Relaxed structures from a DFT study of H2S adsorbed on Ge(110), with one H on each top Ge atom

They can include metastable forms and reference structures, such as a clean host or a free molecule. Learned potentials proposed many of the starting structures, and made any amorphous part.

A slab (Ge60H26S), relaxed in r2SCAN+rVV10 with the first 24 atoms held:
87
Lattice="11.9997 0 0 0 11.3135 0 0 0 27" pbc="T T F"
H 2 0.518 5
H 6 0.518 5
H 10 0.518 5
H 0 3.724 5
H 4 3.724 5
H 8 3.724 5
H 2 6.175 5
H 6 6.175 5
H 10 6.175 5
H 0 9.381 5
H 4 9.381 5
H 8 9.381 5
Ge 2 1.414 6.253
Ge 6 1.414 6.253
Ge 10 1.414 6.253
Ge 0 2.828 6.253
Ge 4 2.828 6.253
Ge 8 2.828 6.253
Ge 2 7.071 6.253
Ge 6 7.071 6.253
Ge 10 7.071 6.253
Ge 0 8.485 6.253
Ge 4 8.485 6.253
Ge 8 8.485 6.253
Ge 0 4.243 8.233
Ge 4 4.244 8.232
Ge 8 4.244 8.231
Ge 2.001 5.657 8.233
Ge 6 5.656 8.233
Ge 10 5.656 8.233
Ge 0 9.899 8.233
Ge 4 9.9 8.233
Ge 8 9.9 8.233
Ge 2 11.312 8.233
Ge 6 11.312 8.233
Ge 10 11.312 8.233
Ge 2.001 1.412 10.225
Ge 6 1.413 10.225
Ge 10 1.412 10.225
Ge 0.001 2.828 10.225
Ge 4 2.828 10.221
Ge 8 2.827 10.221
Ge 2.002 7.071 10.226
Ge 6 7.07 10.225
Ge 9.999 7.071 10.226
Ge 0 8.485 10.225
Ge 4.001 8.488 10.228
Ge 7.999 8.488 10.227
Ge 6 0.015 12.229
Ge 0.001 4.242 12.218
Ge 3.999 4.237 12.216
Ge 8.001 4.24 12.213
Ge 2.002 5.654 12.217
Ge 5.999 5.651 12.216
Ge 10 5.655 12.217
Ge 0.001 9.898 12.218
Ge 4.005 9.903 12.222
Ge 7.995 9.904 12.22
Ge 2.001 11.311 12.22
Ge 10 11.31 12.218
Ge 1.999 1.427 14.192
Ge 5.999 1.437 14.216
Ge 10.002 1.428 14.188
Ge 0.001 2.812 14.19
Ge 3.995 2.816 14.195
Ge 8.005 2.814 14.187
Ge 2.001 7.084 14.19
Ge 6 7.084 14.186
Ge 10 7.085 14.189
Ge 0.001 8.468 14.19
Ge 4 8.469 14.192
Ge 8 8.469 14.19
H 1.998 0.531 15.445
H 6.006 0.52 15.45
H 9.998 0.534 15.444
H -0.001 3.708 15.443
H 3.963 3.737 15.428
H 8.038 3.732 15.425
H 2 6.189 15.444
H 6.004 6.186 15.443
H 9.998 6.19 15.444
H 0.001 9.363 15.443
H 4.003 9.36 15.448
H 7.997 9.361 15.447
H 6.124 4.172 17.117
S 5.907 3.078 17.864
H 7.221 2.895 18.064

A slab (Ge60H26S), relaxed in r2SCAN+rVV10 with the first 24 atoms held:
87
Lattice="11.9997 0 0 0 11.3135 0 0 0 27" pbc="T T F"
H 2 0.518 5
H 6 0.518 5
H 10 0.518 5
H 0 3.724 5
H 4 3.724 5
H 8 3.724 5
H 2 6.175 5
H 6 6.175 5
H 10 6.175 5
H 0 9.381 5
H 4 9.381 5
H 8 9.381 5
Ge 2 1.414 6.253
Ge 6 1.414 6.253
Ge 10 1.414 6.253
Ge 0 2.828 6.253
Ge 4 2.828 6.253
Ge 8 2.828 6.253
Ge 2 7.071 6.253
Ge 6 7.071 6.253
Ge 10 7.071 6.253
Ge 0 8.485 6.253
Ge 4 8.485 6.253
Ge 8 8.485 6.253
Ge 2 -0.001 8.233
Ge 5.999 0 8.233
Ge 10 0 8.233
Ge 0 4.243 8.233
Ge 4 4.243 8.233
Ge 8 4.243 8.232
Ge 2 5.655 8.233
Ge 6 5.655 8.232
Ge 10 5.655 8.232
Ge 0 9.9 8.231
Ge 4 9.9 8.232
Ge 8 9.9 8.233
Ge 2 1.413 10.225
Ge 5.999 1.415 10.226
Ge 10.001 1.415 10.226
Ge 0.002 2.831 10.228
Ge 3.998 2.831 10.228
Ge 8 2.828 10.224
Ge 2 7.069 10.226
Ge 6 7.069 10.225
Ge 10 7.069 10.225
Ge 0 8.484 10.22
Ge 4 8.484 10.221
Ge 8 8.485 10.225
Ge 0.005 4.247 12.222
Ge 3.994 4.248 12.221
Ge 8 4.24 12.217
Ge 2 5.673 12.233
Ge 6 5.654 12.218
Ge 10 5.654 12.218
Ge 4.001 9.894 12.214
Ge 8 9.899 12.218
Ge 11.998 9.895 12.212
Ge 2 11.307 12.215
Ge 5.999 11.311 12.217
Ge 10 11.312 12.217
Ge 2 1.428 14.183
Ge 6 1.427 14.189
Ge 10 1.426 14.19
Ge -0.001 2.812 14.191
Ge 4 2.813 14.19
Ge 8 2.811 14.189
Ge 2 7.099 14.218
Ge 6.001 7.084 14.189
Ge 9.997 7.083 14.189
Ge 4.007 8.474 14.193
Ge 7.999 8.469 14.19
Ge 11.991 8.472 14.188
H 2.001 0.53 15.441
H 5.998 0.532 15.444
H 10.001 0.531 15.444
H 0.004 3.703 15.448
H 3.996 3.703 15.447
H 8 3.707 15.443
H 6.001 6.189 15.443
H 9.999 6.188 15.443
H 4.041 9.391 15.429
H 8 9.364 15.443
H 11.947 9.396 15.421
H 1.998 6.185 15.454
H 1.994 10.012 17.005
S 1.715 8.935 17.757
H 2.866 9.049 18.437

A slab (Ge60H26S), relaxed in r2SCAN+rVV10 with the first 24 atoms held:
87
Lattice="11.9997 0 0 0 11.3135 0 0 0 27" pbc="T T F"
H 2 0.518 5
H 6 0.518 5
H 10 0.518 5
H 0 3.724 5
H 4 3.724 5
H 8 3.724 5
H 2 6.175 5
H 6 6.175 5
H 10 6.175 5
H 0 9.381 5
H 4 9.381 5
H 8 9.381 5
Ge 2 1.414 6.253
Ge 6 1.414 6.253
Ge 10 1.414 6.253
Ge 0 2.828 6.253
Ge 4 2.828 6.253
Ge 8 2.828 6.253
Ge 2 7.071 6.253
Ge 6 7.071 6.253
Ge 10 7.071 6.253
Ge 0 8.485 6.253
Ge 4 8.485 6.253
Ge 8 8.485 6.253
Ge 0 4.244 8.233
Ge 4 4.244 8.232
Ge 8 4.244 8.232
Ge 2 5.656 8.233
Ge 6 5.656 8.232
Ge 10 5.656 8.233
Ge 0 9.9 8.233
Ge 4 9.899 8.233
Ge 8 9.899 8.233
Ge 2 11.312 8.231
Ge 6 11.312 8.233
Ge 10 11.312 8.232
Ge 2 1.415 10.22
Ge 6 1.414 10.225
Ge 10 1.415 10.221
Ge 0 2.83 10.226
Ge 4 2.83 10.225
Ge 8 2.83 10.225
Ge 1.998 7.067 10.228
Ge 6 7.071 10.224
Ge 10.002 7.067 10.228
Ge 0 8.486 10.225
Ge 3.999 8.484 10.226
Ge 8.001 8.484 10.226
Ge 2.002 0.004 12.213
Ge 6 0 12.218
Ge 9.999 0.004 12.214
Ge 0 4.226 12.233
Ge 4 4.245 12.218
Ge 8 4.245 12.218
Ge 1.995 5.651 12.222
Ge 6 5.658 12.218
Ge 10.005 5.651 12.221
Ge 0 9.906 12.215
Ge 3.999 9.901 12.217
Ge 8.001 9.901 12.217
Ge 2.008 1.426 14.189
Ge 6 1.43 14.189
Ge 9.993 1.425 14.192
Ge 0 2.8 14.218
Ge 4.003 2.816 14.189
Ge 7.999 2.815 14.189
Ge 2.001 7.086 14.191
Ge 6 7.088 14.189
Ge 9.999 7.086 14.19
Ge 0 8.471 14.183
Ge 3.999 8.472 14.19
Ge 8 8.471 14.189
H 2.052 0.502 15.421
H 6 0.535 15.443
H 9.958 0.507 15.428
H 4.001 3.71 15.443
H 7.999 3.71 15.443
H 1.996 6.196 15.448
H 6 6.192 15.443
H 10.004 6.196 15.447
H -0.001 9.369 15.44
H 3.998 9.367 15.444
H 8.002 9.366 15.444
H 0.002 3.714 15.454
H 11.992 11.214 16.997
S 0.271 0.968 17.761
H 11.102 0.869 18.413

A slab (Ge60H26S), relaxed in r2SCAN+rVV10 with the first 24 atoms held:
87
Lattice="11.9997 0 0 0 11.3135 0 0 0 27" pbc="T T F"
H 2 0.518 5
H 6 0.518 5
H 10 0.518 5
H 0 3.724 5
H 4 3.724 5
H 8 3.724 5
H 2 6.175 5
H 6 6.175 5
H 10 6.175 5
H 0 9.381 5
H 4 9.381 5
H 8 9.381 5
Ge 2 1.414 6.253
Ge 6 1.414 6.253
Ge 10 1.414 6.253
Ge 0 2.828 6.253
Ge 4 2.828 6.253
Ge 8 2.828 6.253
Ge 2 7.071 6.253
Ge 6 7.071 6.253
Ge 10 7.071 6.253
Ge 0 8.485 6.253
Ge 4 8.485 6.253
Ge 8 8.485 6.253
Ge 0 4.244 8.233
Ge 4 4.244 8.231
Ge 8 4.244 8.232
Ge 2 5.657 8.233
Ge 6 5.656 8.233
Ge 9.999 5.657 8.233
Ge 0 9.899 8.233
Ge 4 9.9 8.233
Ge 8 9.9 8.233
Ge 2 11.312 8.232
Ge 6 11.312 8.233
Ge 10 11.312 8.233
Ge 2 1.412 10.225
Ge 6 1.412 10.226
Ge 10 1.412 10.225
Ge 0 2.828 10.225
Ge 4 2.827 10.22
Ge 8 2.827 10.221
Ge 2.001 7.071 10.226
Ge 6 7.07 10.225
Ge 9.998 7.071 10.226
Ge 0 8.485 10.224
Ge 4.002 8.488 10.228
Ge 7.998 8.488 10.228
Ge 6 0.016 12.232
Ge 0 4.242 12.218
Ge 3.999 4.238 12.213
Ge 8.001 4.237 12.215
Ge 6 5.65 12.215
Ge 2.001 5.655 12.217
Ge 9.999 5.654 12.217
Ge 0 9.897 12.218
Ge 4.005 9.904 12.222
Ge 7.994 9.904 12.221
Ge 2 11.31 12.218
Ge 10 11.311 12.218
Ge 1.997 1.426 14.189
Ge 6 1.441 14.217
Ge 10.001 1.427 14.189
Ge 0 2.812 14.19
Ge 3.992 2.816 14.189
Ge 8.006 2.817 14.193
Ge 2.001 7.083 14.19
Ge 6 7.084 14.184
Ge 9.999 7.084 14.189
Ge 0 8.467 14.189
Ge 3.999 8.469 14.191
Ge 8 8.469 14.19
H 2 0.532 15.443
H 10.001 0.532 15.443
H 0 3.707 15.444
H 3.949 3.739 15.421
H 8.04 3.734 15.43
H 2.002 6.188 15.444
H 6.001 6.186 15.441
H 9.998 6.189 15.444
H 0 9.363 15.443
H 4.004 9.36 15.448
H 7.996 9.36 15.447
H 5.998 0.526 15.453
H 6.004 4.328 17.018
S 5.704 3.253 17.764
H 6.848 3.354 18.459
